Relaxed structures from a DFT study of N on Ga's site in GaN (P63mc)

They can include metastable forms and reference structures, such as a clean host or a free molecule. Learned potentials proposed many of the starting structures, and made any amorphous part.

A periodic cell (Ga77N79, charge +1, net moment 1 μB), relaxed in HSE06:
156
Lattice="11.1438 -2.7574 5.1846 -1.592 -8.2721 10.3692 6.3679 -5.5148 -10.3692" pbc="T T T"
N 7.961 -6.413 -8.422
Ga 6.381 -7.256 -7.739
N 4.596 -4.701 -6.21
N 9.558 -7.353 -5.823
N 12.769 -7.354 -5.776
N 6.361 -7.34 -5.818
Ga 6.363 -9.197 -5.188
Ga 4.735 -6.492 -5.236
Ga 7.971 -6.427 -5.187
Ga 11.153 -6.438 -5.181
N 4.764 -6.421 -3.291
N 3.186 -3.697 -3.287
N 6.337 -3.698 -3.341
N 6.365 -9.182 -3.243
N 9.537 -9.192 -3.232
N 12.68 -9.228 -3.22
N 7.967 -6.433 -3.241
N 11.17 -6.448 -3.223
N 15.759 -8.87 -3.036
N 14.526 -6.736 -3.034
Ga 4.783 -10.109 -2.594
Ga 7.946 -10.112 -2.592
Ga 11.092 -10.145 -2.578
Ga 9.545 -7.359 -2.586
Ga 6.365 -7.344 -2.613
Ga 4.772 -4.598 -2.614
Ga 7.949 -4.591 -2.626
Ga 14.23 -10.129 -2.544
Ga 12.675 -7.436 -2.542
N 15.5 -7.596 -2.427
N 6.39 -12.87 -0.66
N 4.785 -10.088 -0.659
N 6.361 -7.337 -0.66
N 4.769 -4.593 -0.661
N 7.948 -4.586 -0.664
N 3.177 -1.847 -0.654
N 7.956 -10.109 -0.642
N 11.12 -10.13 -0.626
N 14.276 -10.147 -0.617
N 9.535 -7.353 -0.633
N 12.678 -7.382 -0.615
N 3.178 -7.35 -0.646
N 11.136 -4.601 -0.633
Ga 11.138 -11.969 0.015
Ga 14.309 -11.989 0.018
Ga 4.827 -11.918 0.039
Ga 7.967 -11.949 0.002
Ga 3.2 -9.193 -0.004
Ga 6.37 -9.178 -0.004
Ga 9.536 -9.194 0.011
Ga 12.692 -9.218 0.037
Ga 4.771 -6.431 -0.009
Ga 7.945 -6.421 -0.005
Ga 11.104 -6.428 0.026
Ga 14.256 -6.445 -0.048
Ga 3.178 -3.676 -0.005
Ga 6.361 -3.68 0
Ga 9.54 -3.676 -0.006
Ga 1.598 -0.903 -0.007
N 4.916 -11.863 1.904
N 3.194 -9.194 1.948
N 6.399 -9.14 1.946
N 4.77 -6.426 1.946
N 3.173 -3.669 1.949
N 9.562 -14.717 1.956
N 11.168 -11.961 1.973
N 14.322 -11.958 1.967
N 8.017 -11.944 1.951
N 9.562 -9.184 1.963
N 12.724 -9.195 1.974
N 1.58 -6.416 1.951
N 7.966 -6.406 1.959
N 11.137 -6.419 1.977
N 6.365 -3.676 1.964
N 9.548 -3.668 1.955
Ga 6.374 -12.823 2.547
Ga 4.813 -10.119 2.545
Ga 9.569 -12.874 2.596
Ga 12.744 -12.89 2.618
Ga 7.961 -10.106 2.579
Ga 11.136 -10.124 2.609
Ga 14.323 -10.113 2.585
Ga 12.726 -7.353 2.591
Ga 3.181 -7.345 2.584
Ga 6.374 -7.329 2.589
Ga 9.545 -7.35 2.602
Ga 1.571 -4.567 2.586
Ga 4.764 -4.592 2.589
Ga 7.965 -4.579 2.61
Ga 11.129 -4.58 2.615
Ga 3.184 -1.831 2.589
Ga 6.376 -1.841 2.608
N 14.375 -15.597 4.532
N 6.374 -12.878 4.518
N 4.768 -10.099 4.516
N 7.96 -10.112 4.541
N 3.179 -7.356 4.537
N 6.371 -7.34 4.549
N 12.72 -7.339 4.548
N 1.583 -4.591 4.536
N 4.768 -4.597 4.544
N 9.561 -12.878 4.556
N 12.751 -12.918 4.604
N 1.592 -10.128 4.556
N 11.146 -10.132 4.565
N 9.55 -7.352 4.559
N 7.977 -4.568 4.595
N 11.108 -4.558 4.6
Ga 4.8 -11.934 5.048
Ga 12.808 -14.765 5.207
Ga 11.157 -11.975 5.201
Ga 7.967 -11.948 5.173
Ga 3.188 -9.189 5.182
Ga 6.373 -9.188 5.169
Ga 9.553 -9.198 5.186
Ga 12.73 -9.187 5.18
Ga 1.591 -6.433 5.177
Ga 4.769 -6.438 5.182
Ga 7.963 -6.427 5.189
Ga 11.129 -6.411 5.193
Ga 3.176 -3.678 5.183
Ga 6.349 -3.689 5.196
Ga 9.538 -3.584 5.206
N 7.971 -11.956 7.131
N 3.178 -9.2 7.128
N 6.37 -9.2 7.126
N 9.567 -9.199 7.143
N 4.767 -6.452 7.136
N 1.595 -6.433 7.128
N 7.965 -6.416 7.146
N 11.198 -12.028 7.159
N 11.101 -6.346 7.153
Ga 4.769 -10.128 7.741
Ga 9.559 -12.881 7.787
Ga 12.823 -12.904 7.819
Ga 1.589 -10.121 7.759
Ga 7.964 -10.115 7.773
Ga 11.161 -10.138 7.774
Ga 0.007 -7.353 7.772
Ga 3.175 -7.365 7.778
Ga 6.357 -7.366 7.776
Ga 9.552 -7.35 7.784
N 4.771 -10.128 9.704
N 7.959 -10.113 9.726
N 11.147 -10.124 9.725
N 3.187 -7.366 9.73
N 6.358 -7.372 9.728
N 9.547 -7.355 9.732
Ga 11.131 -11.953 10.375
Ga 3.184 -9.204 10.36
Ga 6.358 -9.209 10.362
Ga 9.555 -9.199 10.361
N 11.136 -11.959 12.326
N 6.369 -9.201 12.324
N 9.563 -9.188 12.31
Ga 7.977 -10.099 12.945

A periodic cell (Ga77N79, charge +1, net moment 1 μB), relaxed in HSE06:
156
Lattice="11.1438 -2.7574 5.1846 -1.592 -8.2721 10.3692 6.3679 -5.5148 -10.3692" pbc="T T T"
N 7.959 -6.415 -8.409
Ga 6.373 -7.346 -7.761
N 6.376 -7.352 -5.812
N 9.581 -7.35 -5.818
N 12.832 -7.336 -5.817
N 4.763 -4.603 -5.78
Ga 6.366 -9.193 -5.196
Ga 4.777 -6.435 -5.168
Ga 7.976 -6.438 -5.166
Ga 11.182 -6.432 -5.183
N 6.353 -9.207 -3.226
N 9.549 -9.194 -3.23
N 12.739 -9.19 -3.227
N 15.931 -9.173 -3.228
N 7.954 -6.451 -3.21
N 4.774 -6.441 -3.212
N 11.154 -6.44 -3.23
N 3.175 -3.665 -3.209
N 6.365 -3.676 -3.22
Ga 4.771 -10.164 -2.678
Ga 7.959 -10.108 -2.603
Ga 11.144 -10.108 -2.592
Ga 14.335 -10.099 -2.592
Ga 6.359 -7.369 -2.585
Ga 9.557 -7.356 -2.59
Ga 12.748 -7.353 -2.589
Ga 15.955 -7.334 -2.56
Ga 4.773 -4.593 -2.589
Ga 7.952 -4.603 -2.592
N 6.009 -12.661 -0.664
N 4.775 -10.524 -0.665
N 7.955 -10.109 -0.646
N 11.136 -10.11 -0.635
N 14.33 -10.112 -0.636
N 3.218 -7.442 -0.632
N 6.33 -7.436 -0.625
N 9.544 -7.358 -0.633
N 12.735 -7.354 -0.633
N 4.757 -4.599 -0.629
N 7.939 -4.619 -0.631
N 11.14 -4.599 -0.633
N 3.124 -1.772 -0.624
N 4.775 -11.951 -0.39
Ga 7.878 -11.899 0.031
Ga 11.101 -11.945 -0.002
Ga 14.312 -11.95 -0.015
Ga 6.367 -9.278 0.032
Ga 9.553 -9.189 0.007
Ga 12.737 -9.194 0.002
Ga 7.94 -6.464 0.004
Ga 4.769 -6.45 0.009
Ga 11.141 -6.44 0.001
Ga 14.326 -6.435 0.02
Ga 3.168 -3.656 0.004
Ga 6.355 -3.678 0.002
Ga 9.539 -3.69 -0.015
Ga 1.514 -0.88 0.033
N 1.605 -6.438 1.948
N 9.561 -14.706 1.964
N 7.94 -11.952 1.959
N 11.134 -11.953 1.951
N 14.332 -11.965 1.955
N 3.199 -9.206 1.957
N 6.356 -9.201 1.96
N 9.545 -9.195 1.96
N 12.742 -9.202 1.962
N 4.777 -6.431 1.958
N 7.957 -6.43 1.96
N 11.144 -6.437 1.958
N 3.185 -3.666 1.956
N 6.371 -3.673 1.958
N 9.556 -3.666 1.956
N 4.778 -11.947 2.116
Ga 9.541 -12.868 2.593
Ga 12.728 -12.868 2.578
Ga 6.336 -12.849 2.626
Ga 4.778 -10.146 2.625
Ga 7.954 -10.113 2.61
Ga 11.142 -10.113 2.593
Ga 14.334 -10.127 2.595
Ga 3.193 -7.36 2.593
Ga 6.365 -7.353 2.594
Ga 9.549 -7.354 2.594
Ga 12.737 -7.36 2.596
Ga 1.597 -4.597 2.588
Ga 4.778 -4.591 2.593
Ga 7.964 -4.585 2.589
Ga 11.143 -4.601 2.582
Ga 3.187 -1.829 2.596
Ga 6.382 -1.838 2.593
N 14.688 -15.421 4.518
N 9.561 -12.868 4.546
N 12.74 -12.869 4.533
N 11.152 -10.114 4.547
N 3.189 -7.348 4.549
N 6.387 -7.327 4.549
N 9.557 -7.346 4.548
N 1.598 -4.593 4.547
N 4.8 -4.582 4.55
N 11.15 -4.6 4.538
N 8.023 -4.52 4.549
N 6.385 -12.879 4.588
N 1.594 -10.11 4.557
N 4.781 -10.086 4.587
N 7.962 -10.11 4.557
N 12.747 -7.373 4.551
Ga 12.815 -14.659 5.213
Ga 7.965 -11.954 5.199
Ga 14.326 -12.04 5.214
Ga 4.779 -11.946 5.181
Ga 11.142 -11.949 5.186
Ga 3.186 -9.185 5.201
Ga 6.373 -9.174 5.196
Ga 9.556 -9.189 5.184
Ga 12.757 -9.222 5.183
Ga 1.594 -6.433 5.171
Ga 4.782 -6.426 5.187
Ga 7.98 -6.4 5.181
Ga 11.154 -6.449 5.187
Ga 3.197 -3.674 5.183
Ga 6.394 -3.662 5.192
Ga 9.636 -3.638 5.213
N 12.758 -14.712 7.141
N 11.153 -11.959 7.137
N 6.365 -9.183 7.148
N 9.554 -9.191 7.139
N 1.571 -6.435 7.142
N 4.761 -6.433 7.146
N 7.956 -6.42 7.133
N 11.15 -6.426 7.137
N 7.962 -11.957 7.15
N 3.172 -9.185 7.155
Ga -0.047 -7.327 7.692
Ga 9.556 -12.872 7.778
Ga 12.745 -12.873 7.792
Ga 1.58 -10.096 7.786
Ga 4.769 -10.109 7.775
Ga 7.952 -10.115 7.762
Ga 11.154 -10.116 7.757
Ga 3.165 -7.35 7.781
Ga 6.362 -7.345 7.774
Ga 9.55 -7.343 7.757
N 4.748 -10.104 9.737
N 7.937 -10.122 9.714
N 11.152 -10.116 9.709
N 3.085 -7.338 9.741
N 6.336 -7.349 9.734
N 9.543 -7.343 9.709
Ga 9.544 -9.195 10.274
Ga 11.142 -11.95 10.359
Ga 3.159 -9.179 10.381
Ga 6.352 -9.193 10.355
N 9.548 -9.193 12.206
N 11.134 -11.933 12.329
N 6.382 -9.195 12.325
Ga 8.001 -10.088 12.873

A periodic cell (Ga77N79), relaxed in HSE06:
156
Lattice="11.1438 -2.7574 5.1846 -1.592 -8.2721 10.3692 6.3679 -5.5148 -10.3692" pbc="T T T"
N 7.968 -6.437 -8.413
Ga 6.38 -7.338 -7.772
N 6.365 -7.357 -5.812
N 9.56 -7.355 -5.818
N 12.771 -7.334 -5.823
N 4.751 -4.603 -5.783
Ga 6.368 -9.197 -5.182
Ga 4.774 -6.435 -5.169
Ga 7.96 -6.433 -5.179
Ga 11.143 -6.427 -5.184
N 6.341 -9.224 -3.205
N 9.544 -9.196 -3.227
N 12.735 -9.182 -3.225
N 15.929 -9.159 -3.228
N 4.773 -6.451 -3.215
N 7.943 -6.454 -3.216
N 11.134 -6.435 -3.229
N 3.181 -3.683 -3.216
N 6.364 -3.681 -3.23
Ga 4.745 -10.176 -2.656
Ga 7.957 -10.134 -2.594
Ga 11.142 -10.11 -2.591
Ga 14.336 -10.091 -2.596
Ga 6.354 -7.383 -2.578
Ga 9.543 -7.36 -2.588
Ga 12.726 -7.347 -2.584
Ga 15.917 -7.329 -2.558
Ga 4.777 -4.603 -2.591
Ga 7.947 -4.606 -2.591
N 6.548 -12.977 -0.732
N 4.577 -10.435 -0.63
N 7.943 -10.142 -0.64
N 11.139 -10.106 -0.636
N 14.328 -10.107 -0.638
N 6.327 -7.462 -0.62
N 3.184 -7.394 -0.636
N 9.538 -7.367 -0.632
N 12.725 -7.348 -0.632
N 4.786 -4.635 -0.633
N 7.951 -4.63 -0.628
N 11.132 -4.602 -0.637
N 3.213 -1.885 -0.628
N 4.46 -11.769 -0.203
Ga 7.953 -11.995 -0.01
Ga 11.155 -11.947 -0.001
Ga 14.332 -11.947 -0.012
Ga 6.335 -9.324 0.028
Ga 9.533 -9.206 0.002
Ga 12.731 -9.189 0.001
Ga 4.773 -6.468 0.009
Ga 7.933 -6.477 0.005
Ga 11.129 -6.439 0.006
Ga 14.318 -6.433 0.021
Ga 3.199 -3.699 0.005
Ga 6.366 -3.691 0.001
Ga 9.542 -3.687 0.001
Ga 1.629 -0.898 -0.007
N 1.592 -6.43 1.95
N 9.56 -14.707 1.956
N 7.957 -11.952 1.953
N 14.322 -11.96 1.953
N 11.135 -11.94 1.954
N 3.171 -9.188 1.955
N 6.345 -9.206 1.959
N 9.535 -9.189 1.957
N 12.732 -9.195 1.959
N 4.776 -6.437 1.959
N 7.954 -6.424 1.961
N 11.136 -6.431 1.96
N 3.191 -3.683 1.961
N 6.373 -3.674 1.959
N 9.558 -3.645 1.977
N 4.746 -11.929 2.16
Ga 6.343 -12.857 2.564
Ga 9.539 -12.867 2.587
Ga 12.714 -12.856 2.585
Ga 4.756 -10.115 2.627
Ga 7.948 -10.126 2.596
Ga 11.131 -10.104 2.591
Ga 14.323 -10.119 2.591
Ga 6.366 -7.357 2.592
Ga 12.733 -7.352 2.597
Ga 3.182 -7.348 2.595
Ga 9.546 -7.35 2.594
Ga 1.593 -4.588 2.59
Ga 4.782 -4.596 2.597
Ga 7.97 -4.577 2.599
Ga 11.158 -4.586 2.591
Ga 3.186 -1.836 2.59
Ga 6.373 -1.835 2.585
N 9.532 -12.864 4.546
N 12.67 -12.83 4.539
N 1.595 -10.112 4.549
N 11.127 -10.092 4.547
N 3.195 -7.347 4.542
N 6.392 -7.321 4.547
N 9.555 -7.329 4.548
N 1.595 -4.589 4.545
N 11.162 -4.57 4.544
N 14.509 -15.291 4.553
N 6.367 -12.877 4.557
N 4.776 -10.077 4.587
N 7.953 -10.102 4.551
N 12.737 -7.358 4.551
N 4.798 -4.583 4.552
N 8.026 -4.5 4.557
Ga 12.706 -14.624 5.21
Ga 14.241 -11.966 5.21
Ga 4.772 -11.944 5.166
Ga 7.938 -11.948 5.185
Ga 11.091 -11.921 5.189
Ga 3.18 -9.181 5.204
Ga 6.371 -9.168 5.196
Ga 9.537 -9.17 5.184
Ga 12.729 -9.194 5.184
Ga 1.602 -6.432 5.174
Ga 4.785 -6.425 5.187
Ga 7.983 -6.382 5.182
Ga 11.151 -6.414 5.184
Ga 3.19 -3.676 5.187
Ga 6.387 -3.655 5.193
Ga 9.649 -3.583 5.209
N 12.724 -14.698 7.142
N 7.948 -11.952 7.143
N 11.13 -11.948 7.14
N 6.37 -9.181 7.148
N 9.547 -9.184 7.139
N 1.614 -6.433 7.108
N 4.782 -6.43 7.138
N 7.966 -6.413 7.135
N 11.145 -6.421 7.138
N 3.18 -9.191 7.152
Ga 9.537 -12.868 7.78
Ga 12.725 -12.862 7.792
Ga 1.591 -10.113 7.794
Ga 4.775 -10.114 7.774
Ga 7.955 -10.112 7.772
Ga 11.143 -10.107 7.766
Ga 0.042 -7.38 7.782
Ga 3.187 -7.352 7.788
Ga 6.374 -7.342 7.774
Ga 9.554 -7.341 7.768
N 4.787 -10.126 9.733
N 7.958 -10.121 9.728
N 11.158 -10.118 9.711
N 3.231 -7.359 9.736
N 6.382 -7.351 9.73
N 9.555 -7.354 9.724
Ga 9.568 -9.205 10.325
Ga 11.142 -11.957 10.361
Ga 3.189 -9.197 10.361
Ga 6.368 -9.191 10.354
N 11.149 -11.973 12.294
N 6.374 -9.181 12.321
N 9.591 -9.218 12.266
Ga 7.997 -10.057 12.894

A periodic cell (Ga77N79, charge -1, net moment 1 μB), relaxed in HSE06:
156
Lattice="11.1438 -2.7574 5.1846 -1.592 -8.2721 10.3692 6.3679 -5.5148 -10.3692" pbc="T T T"
N 7.961 -6.414 -8.41
Ga 6.373 -7.337 -7.766
N 6.374 -7.35 -5.812
N 9.582 -7.358 -5.82
N 12.825 -7.338 -5.822
N 4.723 -4.625 -5.742
Ga 6.365 -9.192 -5.199
Ga 4.77 -6.446 -5.156
Ga 7.98 -6.45 -5.155
Ga 11.185 -6.436 -5.189
N 6.364 -3.676 -3.255
N 6.357 -9.208 -3.238
N 9.549 -9.196 -3.23
N 12.738 -9.19 -3.229
N 15.929 -9.171 -3.23
N 7.954 -6.458 -3.201
N 4.774 -6.449 -3.204
N 11.152 -6.44 -3.232
N 3.169 -3.661 -3.199
Ga 4.772 -10.168 -2.662
Ga 7.954 -10.112 -2.599
Ga 11.144 -10.109 -2.592
Ga 14.338 -10.097 -2.597
Ga 6.358 -7.378 -2.58
Ga 9.557 -7.358 -2.586
Ga 12.75 -7.35 -2.593
Ga 4.78 -4.59 -2.607
Ga 7.944 -4.599 -2.611
Ga 15.937 -7.343 -2.53
N 6.038 -12.677 -0.702
N 4.777 -10.49 -0.703
N 7.946 -10.116 -0.642
N 11.132 -10.111 -0.635
N 14.323 -10.118 -0.639
N 3.212 -7.438 -0.631
N 6.332 -7.436 -0.624
N 9.542 -7.362 -0.631
N 12.725 -7.354 -0.634
N 4.758 -4.601 -0.639
N 7.938 -4.618 -0.644
N 11.141 -4.602 -0.638
N 3.124 -1.776 -0.623
N 4.776 -11.949 -0.29
Ga 14.311 -11.954 -0.016
Ga 7.846 -11.927 0.018
Ga 11.1 -11.949 -0.002
Ga 3.221 -9.3 0.014
Ga 6.33 -9.296 0.02
Ga 9.54 -9.198 0.007
Ga 12.734 -9.195 0.001
Ga 4.769 -6.452 0
Ga 7.935 -6.464 -0.004
Ga 11.136 -6.44 0.003
Ga 14.313 -6.434 0.032
Ga 3.17 -3.654 -0.004
Ga 6.354 -3.68 -0.008
Ga 9.537 -3.69 -0.021
Ga 1.519 -0.835 0.019
N 14.33 -11.965 1.944
N 1.605 -6.436 1.945
N 6.371 -3.673 1.949
N 9.555 -3.669 1.94
N 9.561 -14.706 1.96
N 7.943 -11.953 1.96
N 11.138 -11.953 1.952
N 3.201 -9.205 1.955
N 6.357 -9.2 1.96
N 9.545 -9.196 1.961
N 12.741 -9.2 1.961
N 4.778 -6.43 1.954
N 7.958 -6.429 1.954
N 11.142 -6.435 1.959
N 3.187 -3.667 1.95
N 4.779 -11.947 2.431
Ga 9.542 -12.866 2.59
Ga 12.734 -12.874 2.579
Ga 7.948 -10.117 2.607
Ga 11.142 -10.114 2.592
Ga 14.332 -10.133 2.598
Ga 3.193 -7.363 2.586
Ga 6.367 -7.355 2.588
Ga 9.548 -7.353 2.592
Ga 12.734 -7.359 2.6
Ga 1.597 -4.593 2.581
Ga 4.78 -4.59 2.588
Ga 7.967 -4.582 2.585
Ga 11.141 -4.592 2.583
Ga 3.184 -1.829 2.591
Ga 6.384 -1.837 2.59
Ga 6.355 -12.859 2.657
Ga 4.779 -10.126 2.656
N 14.657 -15.438 4.477
N 9.573 -12.869 4.546
N 12.753 -12.878 4.535
N 11.153 -10.118 4.546
N 3.185 -7.341 4.543
N 6.39 -7.323 4.546
N 9.56 -7.344 4.546
N 1.597 -4.591 4.538
N 4.799 -4.584 4.546
N 11.148 -4.585 4.539
N 8.02 -4.525 4.544
N 6.425 -12.901 4.627
N 1.594 -10.11 4.557
N 7.964 -10.11 4.56
N 4.78 -10.042 4.625
N 12.741 -7.37 4.553
Ga 4.779 -11.946 5.088
Ga 12.849 -14.69 5.196
Ga 7.981 -11.955 5.209
Ga 11.161 -11.959 5.182
Ga 3.179 -9.174 5.211
Ga 6.38 -9.164 5.206
Ga 9.559 -9.189 5.18
Ga 12.758 -9.222 5.179
Ga 1.591 -6.429 5.168
Ga 4.782 -6.427 5.182
Ga 7.982 -6.393 5.176
Ga 11.153 -6.429 5.183
Ga 3.197 -3.677 5.182
Ga 6.397 -3.661 5.186
Ga 9.628 -3.591 5.196
N 12.757 -14.713 7.14
N 11.157 -11.96 7.135
N 9.558 -9.189 7.134
N 1.574 -6.432 7.129
N 4.762 -6.433 7.142
N 7.957 -6.419 7.129
N 11.151 -6.421 7.134
N 7.97 -11.953 7.158
N 3.165 -9.18 7.162
N 6.371 -9.179 7.155
Ga -0.05 -7.323 7.708
Ga 9.561 -12.874 7.777
Ga 12.753 -12.877 7.787
Ga 1.573 -10.091 7.79
Ga 4.767 -10.118 7.756
Ga 7.956 -10.112 7.763
Ga 11.156 -10.117 7.753
Ga 3.161 -7.346 7.784
Ga 6.362 -7.342 7.774
Ga 9.553 -7.34 7.752
N 4.747 -10.108 9.724
N 7.938 -10.121 9.709
N 11.152 -10.116 9.7
N 3.092 -7.336 9.741
N 6.335 -7.35 9.729
N 9.543 -7.342 9.7
Ga 6.349 -9.195 10.348
Ga 9.545 -9.195 10.276
Ga 11.142 -11.95 10.358
Ga 3.158 -9.18 10.372
N 9.548 -9.193 12.192
N 11.132 -11.934 12.318
N 6.377 -9.194 12.309
Ga 8.003 -10.086 12.886

A periodic cell (Ga77N79, charge -1, net moment 1 μB), relaxed in HSE06:
156
Lattice="11.1438 -2.7574 5.1846 -1.592 -8.2721 10.3692 6.3679 -5.5148 -10.3692" pbc="T T T"
N 7.959 -6.452 -8.412
Ga 6.405 -7.372 -7.733
N 6.373 -7.357 -5.799
N 9.55 -7.361 -5.826
N 12.735 -7.341 -5.831
N 4.742 -4.621 -5.802
Ga 6.378 -9.194 -5.175
Ga 4.771 -6.442 -5.167
Ga 7.962 -6.43 -5.171
Ga 11.114 -6.426 -5.189
N 6.363 -3.682 -3.253
N 15.909 -9.257 -3.155
N 6.382 -9.19 -3.245
N 9.554 -9.189 -3.231
N 12.737 -9.192 -3.221
N 4.777 -6.447 -3.217
N 7.962 -6.437 -3.219
N 11.143 -6.437 -3.234
N 3.182 -3.677 -3.223
Ga 7.953 -10.117 -2.588
Ga 11.134 -10.112 -2.589
Ga 6.37 -7.369 -2.571
Ga 9.547 -7.356 -2.585
Ga 12.729 -7.356 -2.576
Ga 15.949 -7.353 -2.598
Ga 4.781 -4.602 -2.599
Ga 7.95 -4.595 -2.605
Ga 4.783 -10.096 -2.545
Ga 14.299 -10.134 -2.546
N 6.509 -12.972 -0.706
N 4.753 -9.966 -0.696
N 7.96 -10.112 -0.641
N 11.142 -10.101 -0.638
N 14.316 -10.118 -0.615
N 9.556 -7.351 -0.633
N 12.731 -7.352 -0.631
N 3.167 -7.327 -0.635
N 6.394 -7.341 -0.625
N 4.794 -4.609 -0.64
N 7.968 -4.587 -0.64
N 11.145 -4.598 -0.644
N 3.202 -1.882 -0.632
Ga 7.908 -11.965 -0.014
Ga 14.329 -11.957 0.005
Ga 11.14 -11.941 -0.004
Ga 3.22 -9.194 -0.011
Ga 6.321 -9.238 -0.014
Ga 9.532 -9.198 -0.002
Ga 12.728 -9.192 0.013
Ga 4.785 -6.453 -0.012
Ga 7.961 -6.431 0
Ga 11.141 -6.437 0.003
Ga 14.328 -6.437 0.011
Ga 3.205 -3.695 -0.002
Ga 6.37 -3.677 -0.008
Ga 1.612 -0.896 -0.006
N 9.549 -14.704 1.949
N 14.316 -11.951 1.936
N 7.955 -11.951 1.953
N 11.131 -11.935 1.95
N 3.174 -9.185 1.952
N 6.364 -9.188 1.954
N 9.54 -9.186 1.955
N 12.731 -9.192 1.959
N 1.592 -6.436 1.951
N 4.779 -6.432 1.951
N 7.965 -6.415 1.965
N 11.14 -6.436 1.956
N 3.194 -3.686 1.957
N 6.379 -3.67 1.959
N 9.562 -3.653 1.959
N 4.758 -11.961 2.138
Ga 6.331 -12.855 2.557
Ga 9.534 -12.858 2.579
Ga 12.726 -12.836 2.578
Ga 4.768 -10.15 2.554
Ga 7.939 -10.119 2.579
Ga 11.132 -10.1 2.588
Ga 14.329 -10.123 2.605
Ga 3.189 -7.361 2.584
Ga 6.365 -7.364 2.576
Ga 9.548 -7.354 2.59
Ga 12.741 -7.356 2.591
Ga 1.604 -4.605 2.593
Ga 4.784 -4.6 2.59
Ga 7.971 -4.58 2.59
Ga 11.159 -4.596 2.588
Ga 3.18 -1.839 2.583
Ga 6.36 -1.828 2.573
N 14.245 -15.27 4.36
N 9.545 -12.863 4.544
N 12.694 -12.789 4.531
N 1.591 -10.113 4.547
N 7.949 -10.111 4.546
N 11.123 -10.08 4.544
N 6.362 -7.351 4.539
N 12.758 -7.375 4.542
N 3.187 -7.347 4.538
N 11.188 -4.681 4.542
N 1.602 -4.595 4.539
N 4.798 -4.587 4.549
N 6.382 -12.886 4.561
N 4.766 -10.09 4.56
N 9.547 -7.352 4.55
N 7.985 -4.58 4.559
N 15.019 -15.855 5.03
Ga 4.769 -11.954 5.124
Ga 12.566 -14.538 5.243
Ga 7.943 -11.952 5.18
Ga 11.109 -11.901 5.181
Ga 3.185 -9.187 5.186
Ga 6.351 -9.198 5.178
Ga 9.528 -9.191 5.182
Ga 12.74 -9.2 5.184
Ga 7.939 -6.462 5.181
Ga 11.183 -6.503 5.187
Ga 1.6 -6.433 5.182
Ga 4.771 -6.432 5.182
Ga 3.189 -3.679 5.187
Ga 6.378 -3.664 5.202
Ga 9.624 -4.018 5.35
N 12.724 -14.709 7.138
N 11.139 -11.951 7.134
N 7.96 -11.946 7.143
N 3.172 -9.186 7.141
N 6.364 -9.193 7.14
N 9.547 -9.192 7.138
N 1.6 -6.426 7.115
N 4.771 -6.431 7.133
N 7.952 -6.439 7.132
N 11.152 -6.446 7.138
Ga 9.549 -12.868 7.772
Ga 12.748 -12.855 7.786
Ga 1.583 -10.106 7.79
Ga 4.76 -10.121 7.755
Ga 7.955 -10.11 7.773
Ga 11.148 -10.111 7.766
Ga 0.012 -7.354 7.815
Ga 6.355 -7.356 7.767
Ga 9.553 -7.351 7.768
Ga 3.168 -7.348 7.789
N 4.769 -10.116 9.715
N 7.964 -10.099 9.738
N 11.157 -10.115 9.71
N 3.211 -7.346 9.735
N 6.37 -7.34 9.714
N 9.56 -7.337 9.711
Ga 7.966 -11.953 10.344
Ga 6.34 -9.174 10.318
Ga 9.587 -9.171 10.33
Ga 11.147 -11.95 10.366
Ga 3.17 -9.183 10.351
N 11.137 -11.96 12.303
N 6.338 -9.161 12.28
N 9.594 -9.163 12.267
Ga 7.981 -10.039 12.698
